Relaxed structures from a DFT study of gaseous CH3CCl3; name: 1,1,1-trichloroethane

They can include metastable forms and fragments. An ion may have rearranged or come apart. Learned potentials proposed many of the starting structures.

The neutral form of the molecule with SMILES CC(Cl)(Cl)Cl (2 C, 3 Cl and 3 H atoms, singlet), relaxed in ωB97X-D3(BJ):
8
pbc="F F F"
C 0.849 -0.013 0.064
C -0.662 0.01 -0.05
Cl -1.226 -1.418 -0.935
Cl -1.183 1.466 -0.917
Cl -1.396 0.012 1.563
H 1.154 -0.914 0.597
H 1.18 0.869 0.612
H 1.284 -0.011 -0.935

The cation of the molecule with SMILES CC(Cl)(Cl)Cl (2 C, 3 Cl and 3 H atoms, charge +1, doublet), relaxed in ωB97X-D3(BJ):
8
pbc="F F F"
C 0.876 -0.014 -0.046
C -0.476 0.018 -0.616
Cl -1.259 -1.375 -0.988
Cl -1.203 1.445 -0.971
Cl -1.622 0.004 2.475
H 1.03 -0.915 0.547
H 1.093 0.896 0.51
H 1.56 -0.059 -0.911

The anion of the molecule with SMILES CC(Cl)(Cl)Cl (2 C, 3 Cl and 3 H atoms, charge -1, doublet), relaxed in ωB97X-D3(BJ):
8
pbc="F F F"
C 0.281 -0.361 0.158
C -0.552 0.753 0.666
Cl 0.131 -1.579 -3.099
Cl -0.568 2.238 -0.185
Cl -0.793 0.908 2.371
H 0.031 -1.277 0.695
H 1.348 -0.149 0.312
H 0.123 -0.533 -0.917

The neutral form of the molecule with SMILES C[C](Cl)Cl (2 C, 2 Cl and 3 H atoms, doublet), relaxed in ωB97X-D3(BJ):
7
pbc="F F F"
C -0.689 -0.062 -0.189
C 0.786 -0.046 0.004
Cl 1.472 -1.117 1.145
Cl 1.627 1.419 -0.248
H -0.949 0.468 -1.107
H -1.202 0.429 0.648
H -1.044 -1.091 -0.253

The cation of the molecule with SMILES C[C](Cl)Cl (2 C, 2 Cl and 3 H atoms, charge +1, singlet), relaxed in ωB97X-D3(BJ):
7
pbc="F F F"
C -0.707 -0.032 0.091
C 0.739 0.043 -0.153
Cl 1.594 -1.304 -0.531
Cl 1.539 1.467 -0.01
H -0.815 -0.229 1.171
H -1.156 -0.866 -0.446
H -1.193 0.921 -0.122

The anion of the molecule with SMILES C[C](Cl)Cl (2 C, 2 Cl and 3 H atoms, charge -1, singlet), relaxed in ωB97X-D3(BJ):
7
pbc="F F F"
C -0.553 0.067 -0.391
C 0.852 -0.433 -0.077
Cl 0.64 -1.311 1.573
Cl 1.778 1.138 0.381
H -0.506 0.67 -1.304
H -1.02 0.672 0.403
H -1.191 -0.803 -0.584

The neutral form of the molecule with SMILES [CH2]C(Cl)(Cl)Cl (2 C, 3 Cl and 2 H atoms, doublet), relaxed in ωB97X-D3(BJ):
7
pbc="F F F"
C -0.884 -0.311 -0.201
C 0.489 0.108 0.121
Cl 1.658 -0.691 -0.942
Cl 0.639 1.883 -0.114
Cl 0.88 -0.26 1.809
H -1.137 -0.505 -1.234
H -1.645 -0.224 0.561

The cation of the molecule with SMILES [CH2]C(Cl)(Cl)Cl (2 C, 3 Cl and 2 H atoms, charge +1, singlet), relaxed in ωB97X-D3(BJ):
7
pbc="F F F"
C -0.679 0.13 -0.211
C 0.642 -0.39 0.244
Cl 1.751 -0.884 -0.851
Cl -0.305 1.855 -0.401
Cl 1.005 -0.419 1.839
H -0.968 -0.293 -1.17
H -1.446 0.001 0.55

The anion of the molecule with SMILES [CH2]C(Cl)(Cl)Cl (2 C, 3 Cl and 2 H atoms, charge -1, singlet), relaxed in ωB97X-D3(BJ):
7
pbc="F F F"
C 0.244 0.186 -0.338
C 0.475 -0.727 0.581
Cl 1.998 -1.559 0.736
Cl -2.356 2.179 -1.258
Cl -0.687 -1.229 1.756
H 1.036 0.435 -1.034
H -0.711 0.714 -0.443
